Relaxed point defects in HfZr3O8 (P1)

Each is one defect in a periodic cell, named by the atoms that it adds and removes. Nearby atoms may have rearranged, and its site needn't be the most stable one. Unless it was free, the lattice is the bulk crystal's, which may come from another functional.

Zr in place of one O atom (Hf8O63Zr25, charge +4, atomic moments summing to 1.5 μB), loosely relaxed in r2SCAN:
96
Lattice="0.0025 0.0176 10.5525 -10.1232 0.0099 5.2756 -0.0261 -10.1681 5.2788" pbc="T T T"
O -1.006 -1.291 1.57
Zr -2.343 -0.052 2.63
O -4.048 -0.693 3.57
O -1.29 -3.829 4.043
O -1.326 -1.274 4.211
O -6.415 -1.217 4.214
O -1.307 -6.349 4.27
O -4.022 -3.258 4.764
Hf -5.073 -5.026 5.355
Zr -2.362 -7.62 5.633
Zr -7.421 -2.513 5.566
Zr -2.34 -2.526 5.578
O -3.368 -0.696 6.13
O -8.533 -0.849 6.214
O -3.472 -5.829 6.257
O -0.959 -3.813 6.641
O -0.926 -8.915 6.704
O -6.036 -3.743 6.667
O -0.942 -1.252 6.819
O -5.963 -1.166 6.806
O -6.094 -6.28 6.92
O -1.101 -6.307 6.89
O -8.406 -3.241 7.337
O -3.275 -8.338 7.441
O -3.304 -3.201 7.396
Zr -2.413 -5.009 7.943
Zr -7.413 -0.198 7.916
Zr -2.349 -0.06 7.895
Zr -7.434 -4.979 7.975
Zr -4.976 -7.561 8.215
Zr -10.106 -2.545 8.235
Zr -5.002 -2.5 8.247
Zr -0.025 -2.535 8.228
Zr -0.38 -7.598 8.313
O -3.984 -5.811 8.918
O -9.09 -0.823 8.873
O -4 -0.741 8.852
O -8.908 -6.084 9.021
O -6.391 -8.841 9.172
O -1.301 -3.815 9.328
O -6.357 -3.732 9.306
O -1.465 -8.942 9.42
O -6.313 -6.211 9.47
O -1.344 -1.287 9.48
O -6.373 -1.207 9.49
O -1.421 -6.327 9.592
O -8.987 -3.489 9.926
O -9.205 -8.538 9.954
O -4.001 -3.33 10.024
O -4.167 -8.323 10.103
Zr -7.598 -7.456 10.363
Hf -5.07 -10.142 10.488
Hf -0.016 -0.06 10.541
Hf -10.108 -5.103 10.612
Hf -5.031 -5.043 10.607
Hf -10.111 0.003 10.552
Zr -7.403 -2.486 10.813
Zr -2.425 -7.645 10.942
Zr -2.348 -2.526 10.868
O -8.423 -0.688 11.415
O -3.39 -0.685 11.452
O -3.518 -5.924 11.648
O -8.573 -6.109 11.653
O -7.012 -8.789 11.827
O -0.98 -8.885 11.943
O -6.07 -3.772 11.937
O -0.944 -3.812 11.914
O -6.018 -1.224 12.108
O -6.136 -6.336 12.245
O -1.027 -6.335 12.175
O -8.482 -3.203 12.512
O -3.417 -8.459 12.644
O -3.316 -3.24 12.657
Zr -2.288 -5.015 13.214
Zr -7.41 -0.024 13.177
Zr -7.469 -4.754 13.292
Zr -7.692 -7.472 13.372
Zr -0.097 -7.677 13.533
Zr -4.994 -2.473 13.504
Zr -4.781 -7.367 13.555
O -9.106 -5.941 14.124
O -9.069 -0.819 14.124
O -3.969 -5.692 14.235
O -6.337 -8.836 14.335
O -1.457 -8.912 14.604
O -6.312 -3.729 14.593
O -6.484 -6.312 14.852
O -8.987 -8.381 15.072
O -8.931 -3.484 15.125
O -4.067 -8.281 15.333
Hf -5.051 -10.097 15.799
Hf -10.115 -5.086 15.832
Zr -7.461 -7.554 16.374
O -8.521 -5.811 16.857
O -6.041 -8.839 17.154
O -8.491 -8.39 17.939

Zr in place of one O atom (Hf8O63Zr25, charge +6), loosely relaxed in r2SCAN:
96
Lattice="0.0025 0.0176 10.5525 -10.1232 0.0099 5.2756 -0.0261 -10.1681 5.2788" pbc="T T T"
O -1.054 -1.27 1.609
O -3.896 -0.516 3.827
O -1.279 -3.788 4.04
O -1.317 -6.346 4.278
O -6.28 -1.296 4.29
O -1.335 -1.242 4.294
O -3.901 -3.204 4.597
Hf -0.031 -10.136 5.358
Hf -4.769 -4.741 5.602
Zr -2.309 -2.488 5.643
Zr -7.579 -2.386 5.58
Zr -2.359 -7.635 5.665
O -3.248 -5.879 6.194
O -6.216 -3.657 6.438
O -8.592 -0.78 6.372
O -3.595 -0.986 6.473
O -1.004 -8.912 6.725
O -6.036 -6.3 6.708
O -1.006 -3.79 6.67
O -0.902 -6.356 6.904
O -1.02 -1.225 6.923
O -6.203 -1.101 6.902
O -3.638 -3.598 7.124
O -8.607 -3.379 7.183
O -3.388 -8.416 7.398
Zr -7.491 -5.039 7.807
Zr -2.244 -5.123 7.903
Zr -2.295 -10.095 7.979
Zr -4.938 -2.228 8.062
Zr -10.073 -2.487 8.247
Zr -5.105 -7.69 8.278
Zr -0.041 -2.48 8.284
O -3.954 -5.944 8.699
O -9.114 -5.839 8.825
O -6.325 -3.658 8.943
O -9.028 -0.853 8.992
O -4.003 -0.596 8.979
O -1.292 -3.784 9.328
O -6.477 -8.923 9.429
O -1.396 -8.873 9.398
O -6.44 -6.299 9.468
O -1.398 -6.312 9.572
O -6.354 -1.157 9.554
O -1.359 -1.227 9.583
O -3.923 -3.182 9.787
Hf -5.035 -4.866 9.94
O -9.019 -3.399 9.901
O -9.096 -8.395 10.062
O -4.122 -8.327 10.083
Hf -0.028 -10.153 10.646
Hf -10.074 -5.076 10.564
Hf -0.026 -5.111 10.595
Hf -5.134 -10.067 10.71
Zr -7.485 -2.444 10.75
Hf -5.072 -0.013 10.696
Zr -2.425 -7.617 10.877
Zr -2.348 -2.538 10.913
Zr -7.488 -7.559 10.97
O -8.461 -5.785 11.524
O -3.783 -5.833 11.471
O -6.239 -4.043 11.533
O -8.474 -0.682 11.551
O -3.604 -0.986 11.811
O -1.055 -3.829 11.942
O -1.013 -8.874 11.979
O -6.058 -8.782 12.051
O -1.074 -6.347 12.153
O -6.14 -1.342 12.19
O -8.536 -3.119 12.503
O -8.507 -8.4 12.649
O -3.377 -8.424 12.636
O -3.503 -3.475 12.638
Zr -5.011 -4.936 12.854
O -6.386 -6.424 12.98
Zr -7.519 -10.073 13.329
Zr -2.334 -10.115 13.276
Zr -2.115 -5.08 13.328
Zr -7.871 -4.81 13.321
Zr -7.43 -0.059 13.303
Zr -4.758 -2.026 13.533
Zr -10.14 -7.662 13.59
Zr -4.978 -7.861 13.668
O -9.116 -6.002 14.25
O -3.995 -5.951 14.286
O -6.142 -4.03 14.319
O -8.981 -0.911 14.358
O -1.331 -8.869 14.634
O -6.467 -8.772 14.763
O -8.872 -3.589 15.027
O -9.103 -8.475 15.303
O -4.019 -8.47 15.404
Zr -7.529 -7.719 16.345
O -8.533 -5.955 16.764
O -6.064 -8.943 17.358
O -8.45 -8.434 18.004
Zr -10.112 -7.603 18.845

Zr in place of one O atom (Hf8O63Zr25, charge -2), loosely relaxed in r2SCAN:
96
Lattice="0.0025 0.0176 10.5525 -10.1232 0.0099 5.2756 -0.0261 -10.1681 5.2788" pbc="T T T"
O -0.985 -1.245 1.632
Zr -2.42 -0.019 2.635
O -4.11 -0.675 3.576
O -1.355 -3.827 4.032
O -1.381 -6.357 4.201
O -6.427 -1.299 4.225
O -1.389 -1.278 4.242
O -4.054 -3.243 4.769
Hf -5.049 -5.08 5.29
Hf -0.025 -5.086 5.257
Zr -2.424 -7.604 5.587
Zr -7.384 -2.65 5.564
Zr -2.358 -2.524 5.609
O -8.463 -0.944 6.034
O -3.354 -5.755 6.165
O -3.357 -0.678 6.158
O -1.21 -8.924 6.612
O -0.965 -3.806 6.646
O -6.005 -3.822 6.68
O -0.976 -6.339 6.813
O -5.917 -1.303 6.766
O -5.946 -6.271 6.92
O -0.972 -1.263 6.87
O -3.396 -8.285 7.444
O -8.362 -3.208 7.428
O -3.31 -3.226 7.412
Zr -7.496 -0.317 7.826
Zr -2.347 -5.08 7.915
Zr -2.33 -0.01 7.93
Zr -7.416 -5.055 7.978
Zr -0.177 -7.696 8.22
Zr -5.093 -7.626 8.315
Zr -10.127 -2.561 8.253
Zr -5.006 -2.528 8.259
O -9.138 -5.805 8.791
O -4.031 -5.783 8.825
O -4.032 -0.709 8.832
O -9.145 -0.841 8.908
O -6.373 -3.78 9.321
O -1.317 -3.814 9.298
O -6.446 -8.926 9.379
O -1.458 -8.95 9.352
O -6.425 -6.315 9.509
O -1.396 -6.346 9.475
O -6.412 -1.236 9.493
O -1.312 -1.239 9.564
O -9.186 -8.302 10.012
O -9.102 -3.318 10.013
O -3.997 -3.245 10.028
O -4.122 -8.324 10.116
Hf -5.021 -5.052 10.536
Hf -5.121 -10.149 10.593
Hf -10.108 0.008 10.563
Hf -10.076 -10.065 10.651
Zr -2.364 -7.632 10.898
Zr -7.49 -7.516 10.947
Zr -7.439 -2.52 10.898
Zr -2.318 -2.497 10.888
O -8.439 -5.687 11.371
O -3.289 -5.745 11.416
O -3.423 -0.699 11.45
O -8.442 -0.714 11.466
O -0.925 -3.802 11.904
O -6.005 -3.742 11.914
O -0.981 -8.908 11.95
O -5.799 -6.214 12.025
O -6.243 -8.863 12.108
O -0.936 -6.345 12.087
O -6.045 -1.229 12.127
O -8.902 -8.892 12.419
O -3.296 -8.355 12.658
O -8.402 -3.208 12.651
O -3.297 -3.19 12.694
Zr -7.344 -5.121 13.113
Zr -2.318 -5.063 13.159
Zr -7.415 -0.013 13.24
Zr -0.045 -7.643 13.537
Zr -4.959 -7.544 13.535
Zr -10.081 -2.506 13.537
Zr -5.048 -2.52 13.518
Zr -7.616 -7.862 13.817
O -9.067 -5.976 14.095
O -3.967 -5.722 14.126
O -9.129 -0.686 14.103
O -1.399 -8.891 14.591
O -6.361 -3.837 14.573
O -6.336 -6.361 14.84
O -9.059 -3.384 15.24
O -4.099 -8.363 15.334
O -9.187 -8.354 15.353
Hf -5.14 -10.121 15.813
Hf -10.105 -5.108 15.776
Zr -7.414 -7.518 16.443
O -8.41 -5.667 16.745
O -6.027 -8.882 17.283
O -8.482 -8.413 18.031

Zr in place of one O atom (Hf8O63Zr25, charge -4), loosely relaxed in r2SCAN:
96
Lattice="0.0025 0.0176 10.5525 -10.1232 0.0099 5.2756 -0.0261 -10.1681 5.2788" pbc="T T T"
O -0.91 -1.307 1.567
Zr -2.295 -0.039 2.653
O -4.046 -0.734 3.476
O -1.36 -3.822 4.094
O -6.43 -1.289 4.225
O -1.381 -1.282 4.243
O -1.308 -6.306 4.32
O -4.149 -3.128 4.867
Hf -5.138 -5.036 5.33
Hf -5.038 -0.046 5.263
Zr -2.546 -7.635 5.522
Zr -7.412 -2.608 5.581
Zr -2.356 -2.594 5.623
O -8.502 -0.75 5.924
O -3.41 -5.791 6.111
O -3.363 -0.813 6.13
O -0.972 -8.925 6.689
O -6.053 -3.816 6.713
O -0.948 -3.849 6.679
O -5.959 -1.342 6.8
O -0.976 -1.308 6.808
O -1.044 -6.379 6.881
O -5.955 -6.273 6.911
O -3.413 -8.43 7.303
O -3.32 -3.278 7.435
O -8.318 -2.966 7.474
Zr -7.524 -0.228 7.667
Zr -2.394 -5.117 7.947
Zr -2.366 -0.101 7.862
Zr -7.445 -5.001 7.984
Zr -5.083 -7.692 8.211
Zr -10.117 -2.54 8.308
Zr -5.004 -2.491 8.38
O -4.054 -5.939 8.815
O -9.171 -5.793 8.809
O -9.251 -0.672 8.764
O -4.001 -0.779 8.879
O -6.445 -8.925 9.213
O -1.361 -8.901 9.326
O -1.287 -3.846 9.272
O -6.375 -3.796 9.371
O -6.461 -6.377 9.511
O -1.397 -6.365 9.493
O -1.357 -1.324 9.47
O -6.657 -0.68 9.518
O -4.049 -8.431 9.958
O -3.826 -3.607 9.998
O -9.03 -3.336 9.997
O -9.212 -8.379 10.094
Hf -5.075 -5.157 10.536
Hf -0.023 -5.033 10.483
Hf -0.09 -0.02 10.534
Hf -10.083 -5.072 10.59
Hf -4.955 -0.245 10.683
Zr -7.454 -7.68 10.869
Zr -2.354 -7.677 10.925
Zr -2.315 -2.596 10.885
Zr -7.245 -2.45 10.857
O -8.474 -0.77 11.444
O -3.176 -0.724 11.428
O -3.484 -5.988 11.529
O -8.47 -5.869 11.486
O -6.225 -9.046 11.756
O -1.016 -8.937 11.977
O -0.821 -6.346 12.015
O -5.933 -3.849 11.971
O -0.928 -3.831 11.956
O -6.052 -6.367 12.068
O -6.019 -1.244 12.222
O -3.493 -8.669 12.465
O -8.327 -3.271 12.632
O -3.258 -3.178 12.662
O -8.316 -8.302 12.815
Zr -7.373 -5.137 13.183
Zr -2.278 -5.137 13.232
Zr -7.468 -0.02 13.188
Zr -4.531 -7.187 13.381
Zr -10.135 -7.63 13.516
Zr -10.052 -2.547 13.464
Zr -0.163 -7.622 13.599
Zr -4.995 -2.619 13.564
O -9.199 -0.678 14.008
O -9.111 -5.796 14.104
O -4.134 -5.231 14.076
O -1.516 -8.945 14.614
O -6.475 -3.811 14.618
Zr -6.694 -8.526 14.735
O -6.365 -6.312 14.782
O -4.408 -8.381 15.162
O -9.107 -8.372 15.335
O -9.152 -3.181 15.253
Hf -10.101 -10.139 15.821
Zr -7.656 -7.244 16.655
O -8.379 -5.253 16.673
O -6.183 -8.894 17.081
O -8.601 -8.43 18.07

Zr in place of one O atom (Hf8O63Zr25, charge +3, atomic moments summing to 0.7 μB), loosely relaxed in r2SCAN:
96
Lattice="0.0025 0.0176 10.5525 -10.1232 0.0099 5.2756 -0.0261 -10.1681 5.2788" pbc="T T T"
O -1.011 -1.287 1.581
Zr -2.36 -0.052 2.647
O -4.066 -0.679 3.587
O -1.297 -3.829 4.042
O -1.34 -1.272 4.219
O -6.427 -1.201 4.237
O -1.304 -6.347 4.271
O -4.023 -3.274 4.761
Hf -5.08 -5.027 5.333
Zr -2.35 -7.619 5.63
Zr -7.428 -2.509 5.581
Zr -2.352 -2.518 5.585
O -3.382 -0.682 6.136
O -3.465 -5.824 6.231
O -8.534 -0.829 6.224
O -0.97 -3.808 6.633
O -0.931 -8.91 6.701
O -6.038 -3.752 6.669
O -0.952 -1.253 6.828
O -5.964 -1.177 6.823
O -6.088 -6.285 6.888
O -1.092 -6.301 6.887
O -3.271 -8.334 7.441
O -8.413 -3.255 7.352
O -3.317 -3.192 7.396
Zr -2.413 -5.002 7.932
Zr -7.422 -0.16 7.942
Zr -2.35 -0.058 7.898
Zr -7.429 -4.994 7.957
Zr -4.975 -7.56 8.196
Zr -10.11 -2.546 8.239
Zr -0.369 -7.587 8.319
Zr -5.023 -2.497 8.251
O -4 -5.791 8.882
O -9.107 -0.827 8.879
O -4.007 -0.732 8.854
O -8.909 -6.073 9.011
O -6.381 -8.838 9.143
O -1.312 -3.815 9.315
O -6.371 -3.743 9.309
O -1.466 -8.939 9.423
O -6.31 -6.217 9.444
O -1.348 -1.285 9.49
O -6.379 -1.219 9.514
O -1.431 -6.323 9.589
O -9.004 -3.474 9.943
O -9.177 -8.535 9.973
O -4.007 -3.312 10.023
O -4.165 -8.298 10.094
Zr -7.552 -7.469 10.372
Hf -5.116 -10.103 10.533
Hf -10.103 -5.099 10.612
Hf -5.027 -5.042 10.596
Hf -0.015 -0.06 10.551
Hf -10.117 0.003 10.552
Zr -7.412 -2.501 10.838
Zr -2.425 -7.635 10.941
Zr -2.351 -2.527 10.874
O -8.435 -0.701 11.426
O -3.395 -0.693 11.465
O -8.559 -6.115 11.632
O -3.458 -5.861 11.584
O -6.814 -8.823 11.781
O -0.982 -8.883 11.948
O -6.041 -3.762 11.93
O -0.96 -3.813 11.917
O -6.028 -1.219 12.127
O -6.093 -6.335 12.191
O -1.016 -6.336 12.186
O -8.475 -3.241 12.536
O -3.422 -8.445 12.641
O -3.321 -3.224 12.676
Zr -2.306 -5.02 13.214
Zr -7.403 -4.862 13.244
Zr -7.418 -0.018 13.179
Zr -7.697 -7.498 13.326
Zr -0.082 -7.672 13.535
Zr -10.126 -2.536 13.505
Zr -5.01 -2.467 13.526
Zr -4.831 -7.438 13.587
O -9.12 -5.935 14.127
O -9.077 -0.803 14.119
O -3.998 -5.725 14.203
O -6.321 -8.848 14.387
O -1.44 -8.906 14.602
O -6.336 -3.73 14.603
O -6.485 -6.321 14.82
O -8.998 -8.395 15.088
O -8.998 -3.417 15.198
O -4.043 -8.309 15.348
Hf -5.059 -10.114 15.814
Hf -10.117 -5.077 15.826
Zr -7.463 -7.562 16.334
O -8.513 -5.811 16.836
O -6.044 -8.838 17.146
O -8.486 -8.385 17.928

Zr in place of one O atom (Hf8O63Zr25, charge +1, atomic moments summing to 0.6 μB), loosely relaxed in r2SCAN:
96
Lattice="0.0025 0.0176 10.5525 -10.1232 0.0099 5.2756 -0.0261 -10.1681 5.2788" pbc="T T T"
O -0.998 -1.28 1.588
Zr -2.377 -0.041 2.644
O -4.073 -0.672 3.574
O -1.327 -3.833 4.033
O -1.327 -6.355 4.243
O -1.348 -1.278 4.224
O -6.428 -1.209 4.258
O -4.02 -3.278 4.756
Hf -5.062 -5.052 5.297
Zr -2.38 -7.619 5.595
Zr -7.408 -2.538 5.598
Zr -2.352 -2.52 5.596
O -3.39 -0.687 6.141
O -3.429 -5.804 6.192
O -8.487 -0.799 6.2
O -0.965 -3.802 6.647
O -1.005 -8.914 6.662
O -6.029 -3.8 6.667
O -1.073 -6.311 6.849
O -5.976 -1.257 6.832
O -0.971 -1.247 6.845
O -6.061 -6.319 6.87
O -3.315 -8.327 7.419
O -8.407 -3.272 7.372
O -3.317 -3.209 7.4
Zr -7.418 -5.059 7.935
Zr -2.398 -5.035 7.927
Zr -7.413 -0.173 7.938
Zr -2.363 -0.026 7.901
Zr -5.022 -7.597 8.221
Zr -10.118 -2.562 8.242
Zr -0.016 -2.529 8.247
Zr -0.303 -7.613 8.262
Zr -5.026 -2.534 8.259
O -4.031 -5.774 8.841
O -4.028 -0.726 8.837
O -9.108 -0.829 8.86
O -8.962 -6.007 8.975
O -6.409 -8.865 9.216
O -6.398 -3.774 9.308
O -1.331 -3.814 9.316
O -1.469 -8.944 9.385
O -6.339 -6.258 9.462
O -6.373 -1.25 9.522
O -1.355 -1.273 9.513
O -1.412 -6.329 9.554
O -9.171 -8.49 10.004
O -9.059 -3.399 9.984
O -4.024 -3.296 10.033
O -4.142 -8.302 10.078
Hf -10.119 0.016 10.532
Hf -5.14 -10.092 10.591
Zr -7.523 -7.507 10.555
Hf -10.121 -5.096 10.59
Hf -5.055 -5.053 10.582
Hf -0.007 -0.031 10.567
Zr -7.43 -2.497 10.846
Zr -2.411 -7.633 10.921
Zr -2.349 -2.539 10.884
O -8.436 -0.68 11.416
O -3.424 -5.817 11.51
O -3.402 -0.714 11.463
O -8.544 -5.908 11.601
O -6.382 -8.854 11.91
O -0.971 -8.884 11.927
O -0.96 -3.814 11.92
O -6.039 -3.742 11.924
O -6.105 -6.285 12.136
O -6.046 -1.219 12.139
O -0.998 -6.338 12.163
O -3.379 -8.4 12.64
O -8.447 -3.166 12.595
O -3.323 -3.22 12.684
Zr -2.333 -5.056 13.205
Zr -7.405 -4.858 13.22
Zr -7.425 -0.002 13.193
Zr -7.679 -7.514 13.335
Zr -0.044 -7.661 13.524
Zr -5.009 -2.453 13.532
Zr -4.964 -7.523 13.551
O -9.106 -5.881 14.137
O -4.007 -5.772 14.148
O -9.106 -0.754 14.112
O -6.425 -8.881 14.562
O -1.411 -8.903 14.583
O -6.344 -3.722 14.605
O -6.427 -6.294 14.812
O -9.069 -8.404 15.113
O -9.033 -3.368 15.234
O -4.061 -8.35 15.326
Hf -5.077 -10.131 15.835
Hf -10.109 -5.089 15.817
Zr -7.436 -7.601 16.242
O -8.488 -5.816 16.799
O -6.031 -8.864 17.204
O -8.469 -8.378 17.921

Zr in place of one O atom (Hf8O63Zr25, charge +5, atomic moments summing to 0.8 μB), loosely relaxed in r2SCAN:
96
Lattice="0.0025 0.0176 10.5525 -10.1232 0.0099 5.2756 -0.0261 -10.1681 5.2788" pbc="T T T"
O -1.023 -1.268 1.549
O -3.919 -0.467 3.728
O -1.33 -3.798 4.046
O -6.305 -1.392 4.184
O -1.385 -1.26 4.238
O -1.308 -6.357 4.27
O -4.042 -3.356 4.484
Hf -0.031 -10.146 5.303
Hf -0.018 -0.009 5.32
Zr -2.39 -7.635 5.611
Zr -7.499 -2.47 5.61
Zr -2.377 -2.53 5.579
Hf -4.823 -4.818 5.758
O -8.499 -0.762 6.213
O -3.263 -5.917 6.283
O -3.521 -0.909 6.309
O -1.005 -8.899 6.676
O -1.031 -3.795 6.669
O -6.149 -3.638 6.691
O -6.034 -6.279 6.827
O -0.893 -6.343 6.905
O -1.04 -1.269 6.857
O -6.137 -1.138 6.864
O -3.619 -3.56 7.113
O -8.518 -3.307 7.292
O -3.374 -8.381 7.394
Zr -2.273 -10.088 7.928
Zr -2.256 -5.131 7.936
Zr -7.489 -5.046 7.923
Zr -2.341 -0.003 7.948
Zr -10.11 -2.499 8.249
Zr -0.047 -2.48 8.249
Zr -5.051 -2.374 8.165
Zr -5.077 -7.682 8.288
Zr -0.02 -7.673 8.296
O -3.98 -5.885 8.806
O -9.119 -5.823 8.844
O -9.144 -0.725 8.837
O -4.043 -0.689 8.901
O -6.38 -3.718 9.205
O -1.3 -3.789 9.328
O -6.465 -8.947 9.375
O -1.404 -8.877 9.369
O -6.442 -1.169 9.491
O -1.378 -1.238 9.532
O -6.414 -6.313 9.564
O -1.397 -6.319 9.566
O -3.945 -3.264 9.829
O -9.099 -8.375 10.048
O -9.087 -3.316 9.962
O -4.127 -8.305 10.102
Hf -5.008 -4.953 10.227
Hf -10.115 -5.067 10.573
Hf -5.139 -10.115 10.654
Zr -7.456 -2.493 10.805
Zr -2.398 -7.645 10.888
Zr -2.319 -2.556 10.877
Zr -7.48 -7.562 10.961
O -8.454 -5.754 11.493
O -8.48 -0.683 11.466
O -3.712 -5.768 11.685
O -3.588 -0.917 11.703
O -6.105 -3.867 11.811
O -0.965 -3.824 11.941
O -1.01 -8.907 11.957
O -6.069 -8.813 11.991
O -1.031 -6.372 12.121
O -6.147 -1.217 12.079
O -3.355 -8.433 12.627
O -3.378 -3.359 12.589
O -8.481 -3.117 12.567
O -8.493 -8.37 12.653
O -6.274 -6.346 12.803
Zr -7.51 -10.092 13.25
Zr -2.15 -5.095 13.262
Zr -7.805 -4.875 13.299
Zr -4.917 -4.746 13.272
Zr -4.726 -1.944 13.304
Zr -7.455 -0.022 13.252
Zr -4.972 -7.802 13.581
O -9.108 -5.991 14.237
O -9.095 -0.777 14.185
O -3.962 -6.109 14.425
O -1.34 -8.892 14.595
O -6.468 -8.741 14.693
O -6.351 -4.525 14.78
O -8.924 -3.503 15.082
O -3.997 -8.534 15.338
O -9.135 -8.425 15.333
Hf -5.142 -10.138 15.867
Hf -10.125 -5.104 15.863
Zr -7.538 -7.664 16.314
O -8.483 -5.871 16.78
O -6.064 -8.878 17.296
O -8.439 -8.378 17.98
Zr -10.131 -7.622 18.845

Zr in place of one O atom (Hf8O63Zr25, charge -3, atomic moments summing to 0.7 μB), loosely relaxed in r2SCAN:
96
Lattice="0.0025 0.0176 10.5525 -10.1232 0.0099 5.2756 -0.0261 -10.1681 5.2788" pbc="T T T"
O -0.91 -1.311 1.568
Zr -2.297 -0.04 2.649
O -4.045 -0.736 3.477
O -1.358 -3.824 4.104
O -6.434 -1.281 4.211
O -1.38 -1.282 4.238
O -1.295 -6.31 4.314
O -4.151 -3.125 4.879
Hf -5.141 -5.036 5.326
Hf -5.036 -0.043 5.253
Zr -2.548 -7.637 5.5
Zr -7.423 -2.609 5.569
Zr -2.35 -2.59 5.617
O -8.499 -0.751 5.921
O -3.421 -5.8 6.108
O -3.37 -0.815 6.139
O -0.974 -8.935 6.687
O -0.948 -3.856 6.685
O -6.051 -3.819 6.713
O -5.956 -1.35 6.783
O -0.982 -1.308 6.81
O -1.039 -6.392 6.866
O -5.99 -6.284 6.93
O -3.435 -8.436 7.289
O -3.315 -3.299 7.427
O -8.312 -2.956 7.479
Zr -7.523 -0.259 7.668
Zr -2.362 -5.139 7.926
Zr -2.372 -0.098 7.863
Zr -7.449 -4.985 8.002
Zr -5.055 -7.661 8.231
Zr -10.126 -2.543 8.302
Zr -4.989 -2.521 8.301
O -4.046 -5.889 8.825
O -9.155 -5.8 8.811
O -9.239 -0.688 8.777
O -4.009 -0.81 8.89
O -6.426 -8.905 9.201
O -1.358 -8.908 9.321
O -1.318 -3.858 9.285
O -6.37 -3.75 9.362
O -1.392 -6.374 9.482
O -6.453 -6.348 9.527
O -1.351 -1.321 9.47
O -6.594 -0.763 9.526
O -4.039 -8.417 9.958
O -3.906 -3.479 10.043
O -9.034 -3.344 10.003
O -9.201 -8.375 10.095
Hf -0.031 -5.041 10.49
Hf -0.082 -0.013 10.528
Hf -10.082 -5.084 10.594
Hf -5.071 -5.13 10.554
Hf -4.937 -0.178 10.694
Zr -7.443 -7.675 10.876
Zr -2.345 -7.676 10.917
Zr -2.293 -2.596 10.89
Zr -7.315 -2.48 10.883
O -8.466 -0.771 11.444
O -3.179 -0.729 11.424
O -3.463 -5.963 11.516
O -8.472 -5.873 11.498
O -6.219 -9.051 11.761
O -1.012 -8.938 11.975
O -0.831 -6.359 12.025
O -5.965 -3.839 11.966
O -0.925 -3.84 11.962
O -6.049 -6.356 12.076
O -5.998 -1.275 12.181
O -3.478 -8.658 12.464
O -8.347 -3.271 12.64
O -3.253 -3.166 12.67
O -8.308 -8.318 12.814
Zr -7.377 -5.143 13.193
Zr -2.29 -5.128 13.244
Zr -7.444 -0.02 13.185
Zr -4.523 -7.183 13.391
Zr -10.126 -7.642 13.512
Zr -10.068 -2.54 13.475
Zr -0.148 -7.63 13.598
Zr -4.989 -2.625 13.572
O -9.184 -0.677 13.999
O -9.109 -5.806 14.115
O -4.175 -5.191 14.052
O -1.504 -8.942 14.605
O -6.485 -3.81 14.621
Zr -6.702 -8.544 14.729
O -6.377 -6.321 14.793
O -4.421 -8.406 15.157
O -9.111 -8.374 15.338
O -9.172 -3.183 15.261
Hf -10.103 -10.141 15.821
Zr -7.669 -7.253 16.641
O -8.378 -5.252 16.684
O -6.199 -8.91 17.065
O -8.584 -8.423 18.071
